Relaxed point defects in Ba3Si4Se (R3c)

Each is one defect in a periodic cell, named by the atoms that it adds and removes. Nearby atoms may have rearranged, and its site needn't be the most stable one. Unless it was free, the lattice is the bulk crystal's, which may come from another functional.

One Se vacancy (Ba24Se7Si32, net moment 0.8 μB), relaxed in r2SCAN:
63
Lattice="-8.9383 -5.1605 7.3688 0 10.321 7.3688 -17.8766 10.321 7.3688" pbc="T T T"
Si -3 2.345 1.742
Si -4.866 3.171 2.998
Se -8.938 5.161 3.731
Ba -5.252 0.201 5.202
Ba -10.637 3.138 5.68
Ba -6.337 4.701 5.68
Si -3.566 6.551 5.68
Ba -9.841 7.643 5.68
Ba -0.414 7.555 5.682
Si -8.406 0.689 6.634
Si -13.077 6.935 6.634
Si -5.332 7.858 6.634
Si -9.589 3.937 8.843
Si -7.554 5.209 8.843
Si -9.672 6.336 8.843
Ba -8.545 -2.268 8.882
Ba -15.569 8.534 8.882
Ba -2.702 9.216 8.882
Si -16.354 5.325 9.048
Si -5.088 11.501 9.048
Si -18.408 6.551 9.111
Si -14.346 11.746 9.111
Ba -11.804 0.682 9.341
Ba -11.384 9.882 9.341
Ba -6.897 1.988 9.368
Ba -12.707 4.979 9.368
Ba -7.211 8.515 9.368
Si -18.189 4.522 10.366
Si -12.698 12.95 10.366
Si -8.938 5.161 10.813
Se -8.978 0.067 10.964
Se -13.33 7.741 10.964
Se -4.507 7.673 10.964
Si -14.094 2.488 11.608
Si -8.675 10.962 11.608
Si -17.194 9.118 12.009
Si -19.26 10.331 12.009
Si -17.176 11.514 12.009
Ba -15.425 5.672 12.571
Ba -19.656 7.011 12.629
Ba -14.12 10.435 12.629
Ba -19.853 13.517 12.629
Ba -15.076 14.769 12.571
Si -12.479 3.774 12.814
Si -8.369 8.92 12.814
Si -21.767 3.958 13.049
Si -10.421 10.134 13.049
Ba -24.213 6.185 13.051
Ba -11.127 6.902 13.051
Si -17.877 10.321 13.982
Se -17.86 5.228 14.661
Se -22.296 12.853 14.661
Se -13.474 12.882 14.661
Si -21.525 7.736 15.316
Si -13.814 8.453 15.316
Si -18.291 14.773 15.316
Ba -16.99 7.908 16.351
Si -23.249 8.977 16.417
Ba -20.409 10.76 16.351
Ba -16.23 12.295 16.351
Ba -21.503 15.239 16.709
Si -21.922 12.353 18.977
Si -23.844 13.108 20.183
